Relaxed structures: amorphous B47N47H6 at 2.280 g/cm³

A learned potential made each cell by melting and quenching, and DFT then relaxed it at 0 K.

A cell of the glass, at a fixed density (B49H6N49), relaxed in r2SCAN+rVV10:
104
Lattice="9.6192 0 0 0 9.6192 0 0 0 9.6192" pbc="T T T"
B 0.772 7.293 0.245
N 1.34 5.993 0.332
N 9.282 2.421 0.392
N 6.92 2.161 0.539
B 2.501 3.358 0.594
B 3.531 0.776 0.672
N 0.879 0.377 0.803
B 5.826 3.062 0.812
B 5.256 8.588 0.92
N 3.19 2.114 0.976
B 0.791 5.065 1.251
N 1.371 3.77 1.384
N 0.071 7.781 1.41
B 9.447 9.222 1.408
B 0.276 2.86 1.62
N 4.374 9.568 1.558
B 7.284 1.293 1.688
N 8.12 0.029 1.852
N 6.222 7.992 1.944
N 9.258 5.461 2.013
N 5.126 3.05 2.076
B 3.819 2.64 2.211
B 9.097 6.84 2.277
B 7.471 8.425 2.422
H 8.815 4.776 2.606
B 3.758 9.015 2.79
N 9.433 2.586 2.937
B 5.445 7.247 2.922
N 6.992 1.901 2.976
N 4.062 7.57 3.042
B 6.006 2.91 3.211
B 8.345 1.762 3.445
H 1.999 6.689 3.353
N 8.264 7.379 3.4
N 3.055 2.739 3.458
B 3.173 6.55 3.508
N 2.918 0.085 3.696
N 6.038 6.192 3.727
N 3.676 5.189 3.82
B 2.545 1.449 3.861
B 2.671 4.119 3.921
B 0.732 2.914 3.999
B 5.149 5.053 3.965
B 7.457 6.168 3.966
N 5.897 3.845 4.295
N 1.175 4.253 4.288
N 8.583 0.954 4.569
N 8.162 4.996 4.622
B 0.326 0.582 4.702
B 0.103 5.16 4.735
N 0.782 8.922 4.711
N 1.253 1.754 4.755
B 9.361 7.885 4.791
B 7.179 3.898 5.017
B 2.297 8.987 5.101
N 0.465 6.462 5.354
B 7.862 1.433 5.667
N 2.695 7.728 5.793
N 7.331 2.748 5.92
B 1.91 6.599 5.949
B 2.147 1.767 5.993
N 8.402 7.96 5.955
N 2.758 0.541 6.094
N 4.797 8.95 6.141
H 5.782 8.786 6.154
B 4.199 0.574 6.32
B 9.092 6.796 6.458
N 4.886 1.841 6.632
B 6.314 1.796 6.565
N 2.63 2.973 6.584
N 2.468 5.454 6.644
N 7.222 0.612 6.66
B 4.063 3.019 6.809
B 1.828 4.168 6.84
B 3.845 7.95 6.832
B 7.726 8.877 6.887
B 3.921 5.5 6.957
N 4.634 6.699 7.189
N 0.474 3.928 7.311
N 4.598 4.258 7.324
H 0.338 2.931 7.452
N 8.879 6.106 7.668
H 8.689 1.219 7.775
B 9.032 4.688 7.912
N 9.488 0.749 8.185
B 7.826 6.899 8.296
N 7.958 8.36 8.258
B 5.44 6.999 8.371
B 3.795 8.65 8.447
B 9.309 8.915 8.358
N 7.966 4.068 8.714
N 6.643 6.218 8.668
N 0.899 8.216 8.745
B 4.438 4.23 8.779
B 6.735 4.8 8.87
H 3.188 6.576 8.917
N 3.005 0.042 9.136
N 5.017 8.162 9.169
B 2.574 5.673 9.334
N 3.117 4.343 9.395
B 1.687 9.286 9.391
B 0.184 1.254 9.494
B 8.016 2.878 9.525
N 5.627 4.145 9.527

A cell of the glass, at a fixed density (B48H6N48), relaxed in r2SCAN+rVV10:
102
Lattice="9.5536 0 0 0 9.5536 0 0 0 9.5536" pbc="T T T"
N 1.653 6.977 0.08
B 3.126 7.074 0.118
B 0.966 8.292 0.142
N 0.028 1.506 0.358
B 8.241 1.978 0.383
H 0.008 4.075 0.531
N 8.701 4.589 0.456
N 3.923 8.206 0.62
N 3.316 2.557 0.654
B 4.019 1.315 0.839
H 1.668 4.718 0.833
N 7.411 7.103 0.751
N 9.364 8.62 0.883
N 6.24 4.805 1.037
B 7.586 4.015 1.094
B 0.002 0.424 1.369
N 7.594 2.646 1.483
B 6.558 6.234 1.462
B 8.277 7.945 1.507
B 2.334 2.839 1.641
N 1.76 4.215 1.728
N 3.925 0.56 2.041
B 3.903 8.677 1.969
B 5.146 4.244 2.082
H 0.874 4.195 2.324
N 4.074 5.224 2.352
B 2.666 5.14 2.55
N 0.034 0.594 2.763
N 2.086 2.02 2.753
B 6.903 2.831 2.777
N 5.467 3.121 2.809
B 4.636 6.502 2.783
N 6.089 6.642 2.762
N 8.003 8.221 2.882
N 3.775 7.649 3.023
B 3.139 1.086 3.111
B 0.869 1.574 3.425
N 1.962 5.99 3.437
B 8.816 9.211 3.55
B 6.971 7.494 3.573
B 2.556 7.278 3.74
N 0.122 4.278 3.921
N 7.306 3.184 4.07
B 0.803 5.512 4.215
N 3.348 0.544 4.384
B 5.776 3.139 4.42
B 8.421 3.885 4.709
N 0.62 1.84 4.77
N 1.997 8.033 4.817
B 4.652 0.677 5.031
N 7.036 7.523 5.024
N 8.691 9.412 4.955
B 0.511 3.295 5.061
N 5.25 1.949 5.211
N 4.953 4.132 5.24
B 2.538 9.287 5.222
B 9.142 1.132 5.446
N 0.525 6.163 5.45
H 4.356 8.292 5.639
B 7.683 8.698 5.648
B 4.275 2.918 5.717
B 5.086 5.449 5.662
B 6.473 6.383 5.677
B 1.332 7.235 5.833
N 5.015 9.057 5.756
N 8.159 4.553 6.09
N 3.058 2.642 6.357
B 8.916 3.245 6.371
N 0.802 3.867 6.46
B 0.038 5.235 6.501
N 2.411 0.104 6.59
N 8.544 1.811 6.585
B 7.152 5.33 6.771
N 4.278 5.97 6.769
B 2.467 1.483 6.918
B 5.79 8.904 6.923
N 7.194 9.3 6.895
N 1.583 7.448 7.235
B 7.673 1.043 7.342
B 2.003 3.333 7.286
B 1.907 8.807 7.585
B 4.627 6.909 7.849
N 1.601 2.008 7.936
B 3.551 5.315 7.869
N 9.523 5.741 7.938
N 5.184 8.204 8.033
N 7.074 5.046 8.215
N 2.802 4.187 8.282
B 1.065 6.597 8.288
B 8.477 5.18 8.726
B 1.001 1.157 8.841
N 7.221 1.491 8.78
N 5.217 3.28 8.81
B 5.724 1.931 8.901
N 3.969 6.196 8.935
N 1.488 9.335 8.86
B 3.707 3.377 9.082
B 6.087 4.449 9.057
H 7.121 0.542 9.179
B 4.726 8.925 9.196
N 4.888 0.828 9.336
H 7.579 7.007 9.314

A cell of the glass, at a fixed density (B48H6N48), relaxed in r2SCAN+rVV10:
102
Lattice="9.5536 0 0 0 9.5536 0 0 0 9.5536" pbc="T T T"
B 9.323 8.251 0.285
B 4.237 3.921 0.405
N 2.537 8.864 0.378
N 6.717 2.352 0.613
B 9.052 4.023 0.625
N 3.136 4.839 0.574
N 5.046 6.408 0.781
B 7.834 7.647 0.806
B 5.375 1.745 0.941
N 0.536 4.976 0.988
B 1.877 4.34 1.115
B 3.686 6.049 1.107
N 6.514 8.465 1.058
N 9.106 2.707 1.197
N 4.332 2.756 1.166
N 0.709 7.546 1.158
B 2.139 7.791 1.186
B 7.92 1.964 1.269
B 0.033 6.284 1.357
N 1.944 3.036 1.717
N 8.144 6.566 1.695
B 5.749 7.289 1.653
B 0.763 2.268 1.841
B 3.184 2.296 1.894
B 6.708 0.013 2.002
N 2.922 6.873 2.007
N 7.879 0.867 2.362
N 5.646 0.845 2.453
N 0.785 1.058 2.586
N 3.244 1.095 2.697
B 7.411 6.287 2.914
H 4.704 5.049 3.048
N 6.158 7.061 3.018
B 4.395 0.284 3.051
B 9.144 0.56 3.111
B 2.011 0.556 3.169
B 6.757 1.545 3.383
N 6.612 3.05 3.401
B 2.634 6.702 3.421
B 7.39 4.138 3.629
N 4.399 4.343 3.704
N 7.833 5.33 3.867
N 4.414 8.674 3.857
N 2.162 5.448 4.031
B 5.302 3.325 4.055
B 5.388 7.597 4.114
N 1.975 9.119 4.166
B 3.075 4.375 4.276
B 3.07 8.086 4.36
N 9.157 0.068 4.459
N 6.916 1.012 4.777
B 1.147 5.454 5.077
B 0.895 9.255 5.066
N 5.006 2.493 5.165
B 8.119 0.493 5.301
N 2.747 3.361 5.266
N 0.484 4.221 5.45
N 5.444 6.961 5.402
H 6.215 6.315 5.539
B 5.98 1.606 5.681
B 1.426 3.219 5.794
B 3.795 2.646 5.902
N 0.811 6.586 5.875
N 3.125 7.542 5.851
B 1.733 7.644 6.185
B 4.32 6.958 6.317
B 8.973 4.238 6.406
N 1.087 8.941 6.466
N 8.342 2.998 6.676
B 9.17 6.598 6.684
N 8.45 0.595 6.81
N 1.096 2.196 6.793
B 9.206 1.924 6.851
H 7.371 2.91 6.936
H 3.219 9.185 6.995
N 6.006 1.337 7.087
N 8.608 5.366 7.145
N 3.633 2.106 7.21
N 8.591 7.747 7.211
B 9.405 8.991 7.337
B 7.081 0.489 7.444
B 2.252 1.858 7.622
B 4.68 1.134 7.748
N 3.922 9.283 7.729
N 4.508 6.701 7.811
B 7.406 7.688 7.978
H 5.117 3.922 8.101
B 4.448 8.029 8.189
N 6.769 8.942 8.25
B 7.839 5.391 8.343
N 6.91 6.459 8.553
N 2.24 1.219 8.881
B 5.478 6.024 8.885
N 0.194 9.19 8.866
N 5.4 4.323 9.009
B 1.487 0.072 9.235
B 3.407 0.293 9.204
N 7.912 4.341 9.347
B 5.801 9.077 9.321
N 4.914 0.757 9.437
H 4.864 8.135 9.359
B 6.706 3.625 9.509

A cell of the glass, at a fixed density (B48H6N48), relaxed in r2SCAN+rVV10:
102
Lattice="9.5536 0 0 0 9.5536 0 0 0 9.5536" pbc="T T T"
B 5.794 1.892 0.151
B 5.924 6.783 0.191
N 5.6 8.162 0.241
B 7.98 2.247 0.25
N 0.203 5.619 0.291
N 5.408 3.236 0.433
B 2.423 4.037 0.422
N 2.761 5.639 0.63
H 8.167 6.524 0.576
B 4.728 9.244 0.59
B 1.762 1.755 0.733
B 2.038 9.017 0.7
B 6.958 8.478 0.799
B 9.041 4.407 0.871
B 1.357 6.283 0.853
N 7.28 6.937 0.895
N 5.536 0.813 1.008
N 3.407 9.005 1.176
N 1.203 0.566 1.292
N 1.779 3.095 1.345
B 6.937 0.465 1.411
N 7.819 1.745 1.566
B 4.799 3.408 1.731
N 1.252 7.43 1.758
B 3.681 5.838 1.857
H 7.161 6.697 1.887
N 8.439 4.231 2.213
N 4.36 4.7 2.347
B 0.476 0.648 2.515
B 9.486 7.766 2.469
B 3.874 8.667 2.457
B 7.899 2.823 2.587
B 1.508 2.968 2.743
N 4.319 2.52 2.798
N 3.551 7.049 2.786
B 2.062 7.176 2.992
N 8.845 6.658 3.147
N 9.321 9.054 3.08
H 6.926 0.048 3.213
B 3.611 3.746 3.188
B 8.222 5.346 3.179
N 0.682 1.889 3.266
N 4.569 9.401 3.413
B 4.372 1.315 3.629
N 2.209 3.898 3.607
N 7.327 2.665 3.907
B 4.404 6.884 4.054
N 5.786 7.263 4.069
N 6.992 0.001 4.26
N 7.28 5.192 4.279
N 1.462 6.942 4.258
B 9.522 7.081 4.396
B 6.754 3.862 4.489
B 5.588 8.778 4.511
B 8.517 9.161 4.471
B 0.49 1.774 4.676
B 7.321 1.434 4.876
B 6.417 6.248 4.909
N 4.255 1.594 5.05
B 1.776 3.823 4.976
B 2.308 6.187 5.128
N 8.922 0.963 5.206
N 3.7 6.459 5.196
N 5.598 3.742 5.368
N 8.859 7.891 5.365
N 1.387 2.529 5.526
B 5.39 2.321 5.596
N 1.877 4.99 5.799
N 4.896 8.946 5.872
B 3.975 0.449 5.977
N 6.539 1.68 6.186
N 5.868 5.982 6.274
B 4.425 6.15 6.406
B 2.397 2.176 6.478
B 5.974 4.531 6.539
H 9.222 4.963 6.55
B 9.016 1.128 6.712
B 9.14 8.109 6.735
H 5.141 8.351 6.652
N 2.834 0.793 6.817
B 2.673 4.671 6.935
N 8.648 2.447 7.161
N 2.916 3.306 7.267
B 7.083 2.415 7.368
N 9.318 9.441 7.381
N 3.521 5.713 7.545
N 9.265 4.834 7.55
N 6.332 3.835 7.733
N 0.041 7.286 7.885
B 8.995 3.518 8.03
B 2.478 0.543 8.2
B 0.619 8.605 8.22
B 0.009 5.936 8.372
H 7.135 0.679 8.671
B 2.754 3.07 8.654
N 6.977 1.695 8.769
N 1.906 8.871 8.781
B 3.841 5.703 8.923
B 5.76 4.242 8.982
N 2.473 1.71 9.052
N 5.249 5.636 9.309
N 8.75 3.389 9.459

A cell of the glass, at a fixed density (B48H6N48), relaxed in r2SCAN+rVV10:
102
Lattice="9.5536 0 0 0 9.5536 0 0 0 9.5536" pbc="T T T"
N 5.936 1.961 -0.001
B 8.158 3.829 0.024
N 4.817 4.919 0.055
B 5.155 6.287 0.302
N 4.069 7.218 0.306
N 6.487 6.807 0.495
B 2.5 3.27 0.628
B 3.843 8.662 0.671
H 2.378 8.488 0.848
N 3.843 2.845 0.926
B 0.392 0.378 1.167
B 4.67 4.045 1.18
B 0.734 4.734 1.178
B 0.087 7.294 1.191
B 6.528 2.373 1.253
N 7.437 3.592 1.267
H 9.113 1.186 1.47
N 1.623 3.692 1.695
N 0.799 6.091 1.713
N 0.392 8.561 1.824
N 4.343 9.477 1.75
B 6.774 7.125 1.904
B 5.781 0.058 2.087
B 6.851 4.648 2.052
N 6.292 1.434 2.322
N 5.446 4.329 2.352
N 6.642 8.483 2.443
N 7.257 5.982 2.629
B 1.915 6.256 2.706
B 1.477 8.701 2.761
B 3.47 0.168 2.9
N 2.022 0.512 2.888
B 2.387 3.793 2.971
N 2.291 7.566 3.166
N 2.708 5.175 3.258
B 7.023 1.725 3.53
B 7.462 8.763 3.621
B 1.753 1.674 3.717
B 5.525 3.825 3.705
N 2.772 2.711 3.836
N 7.791 0.6 4.049
B 7.702 6.215 3.968
N 6.763 3.06 4.08
B 3.475 7.758 4.052
B 3.795 5.342 4.192
N 3.892 9.123 4.15
N 7.97 7.607 4.337
H 5.116 1.559 4.545
N 0.51 1.872 4.455
B 9.12 0.733 4.584
N 4.56 4.171 4.678
N 4.117 6.645 4.755
N 8.097 5.127 4.858
B 7.653 3.741 4.977
B 9.15 7.817 5.113
N 0.162 9.116 5.104
B 3.716 2.956 5.157
B 0.211 2.971 5.302
N 4.637 1.631 5.444
B 9.42 5.364 5.426
H 1.108 9.274 5.414
B 4.047 0.115 5.5
N 0.809 4.284 5.571
N 0.316 6.702 5.676
N 8.422 2.936 5.905
B 2.092 4.5 6.144
B 1.646 6.927 6.14
B 3.871 6.49 6.213
N 5.332 9.158 6.185
B 5.712 0.949 6.398
N 2.927 3.341 6.39
N 2.535 5.842 6.456
N 2.862 0.005 6.581
B 2.079 8.412 6.804
B 5.673 8.109 7.067
N 6.754 1.194 7.325
B 8.524 2.888 7.286
N 4.598 7.091 7.291
B 2.996 2.928 7.712
B 7.521 9.538 7.718
B 3.495 0.559 7.785
N 0.212 2.389 7.896
N 6.862 8.228 7.913
N 8.929 0.009 8.027
N 3.866 1.844 8.16
N 7.594 3.321 8.328
N 1.413 8.087 8.27
B 0.302 1.088 8.413
B 6.7 2.227 8.371
H 1.615 7.096 8.451
B 4.035 7.633 8.511
B 9.489 8.33 8.541
B 0.775 3.485 8.689
N 2.19 3.534 8.789
N 3.617 9.069 8.774
H 4.054 4.825 8.943
B 7.361 7.451 9.114
B 2.114 9.038 9.29
B 4.515 2.113 9.45
N 8.803 7.475 9.45
N 1.217 0.639 9.538
N 9.511 4.332 9.533

A cell of the glass, at a fixed density (B48H7N49), relaxed in r2SCAN+rVV10:
104
Lattice="9.5934 0 0 0 9.5934 0 0 0 9.5934" pbc="T T T"
B 1.013 0.073 0.15
B 0.227 2.9 0.105
B 7.087 6.225 0.201
B 8.883 7.809 0.183
B 7.412 2.55 0.449
B 5.723 4.234 0.599
N 4.34 4.596 0.62
B 2.262 1.939 0.734
N 1.517 3.135 0.829
N 3.912 8.628 0.811
N 5.249 1.083 1.046
N 8.72 2.755 0.953
N 6.344 3.169 1.244
B 4.022 0.417 1.258
H 6.596 7.818 1.433
N 6.726 6.806 1.611
B 3.298 7.597 1.619
N 0.919 9.589 1.624
B 3.577 5.204 1.696
N 9.033 7.574 1.667
N 2.981 1.281 1.845
B 5.474 2.242 1.89
B 0.741 8.18 1.892
N 4.151 6.521 1.973
B 1.403 3.852 2.09
N 1.943 7.4 2.06
N 2.311 4.954 2.335
B 8.854 2.604 2.406
B 5.493 6.529 2.439
B 8.065 6.825 2.374
B 1.956 0.502 2.466
B 1.728 6.198 2.813
N 0.308 3.515 2.977
N 8.102 1.688 3.132
N 4.984 2.692 3.163
B 7.347 0.63 3.282
H 5.255 3.666 3.254
N 6.535 9.147 3.415
N 8.101 5.941 3.528
N 2.031 0.008 3.844
N 5.645 6.155 3.802
N 0.913 6.335 3.996
B 6.857 5.445 4.123
B 5.33 9.234 4.115
B 9.312 5.626 4.209
H 1.37 1.78 4.435
B 0.29 3.434 4.423
N 4.287 8.155 4.375
B 4.759 2.187 4.485
B 2.953 8.639 4.514
N 4.881 0.831 4.832
B 4.826 6.838 4.799
B 1.028 9.222 4.823
N 0.84 2.35 5.084
N 6.88 4.412 5.104
N 9.358 4.566 5.321
B 1.435 6.781 5.286
N 9.439 0.169 5.438
N 1.875 8.152 5.485
N 4.596 3.13 5.59
H 4.748 0.63 5.818
B 9.552 1.547 5.902
B 5.791 3.89 5.877
B 8.007 4.689 5.974
H 3.058 0.745 6.06
N 4.59 6.287 6.13
H 3.934 5.516 6.16
N 1.65 5.841 6.304
B 8.597 8.967 6.34
B 0.88 4.671 6.396
N 9.005 7.659 6.841
N 2.679 0.419 6.938
N 6.493 7.467 7.029
B 1.914 8.708 6.977
N 7.509 0.066 7.057
N 8.925 2.045 7.14
B 4.518 3.072 7.082
N 7.851 5.266 7.239
N 5.793 3.807 7.327
B 5.246 6.817 7.299
N 1.139 3.752 7.434
B 2.331 6.239 7.522
B 7.901 6.85 7.51
B 6.515 8.779 7.589
B 7.835 1.272 7.747
B 0.441 8.367 7.663
N 3.378 2.682 7.914
N 2.391 7.577 7.856
B 2.66 1.368 7.957
B 0.164 2.863 8.005
B 2.49 3.845 8.024
B 6.774 4.638 7.986
N 2.954 5.184 8.285
N 4.754 6.821 8.734
N 5.655 9.169 8.698
H 2.649 7.847 8.79
N 7.099 1.619 8.971
B 4.05 5.573 9.1
N 7.97 7.018 9.055
N 0.209 8.675 9.083
N 1.92 1.07 9.181
B 4.795 8.166 9.306
B 5.989 0.783 9.419
N 6.651 4.976 9.36
